Relaxed crystal structures

Ta2ReTc (Fm-3m), relaxed in PBEsol:
{"group": "Fm-3m", "cell": {"a": 6.324}, "sites": [["Ta", "8c", 0.25, 0.25, 0.25], ["Tc", "4a", 0, 0, 0], ["Re", "4b", 0.5, 0.5, 0.5]]}
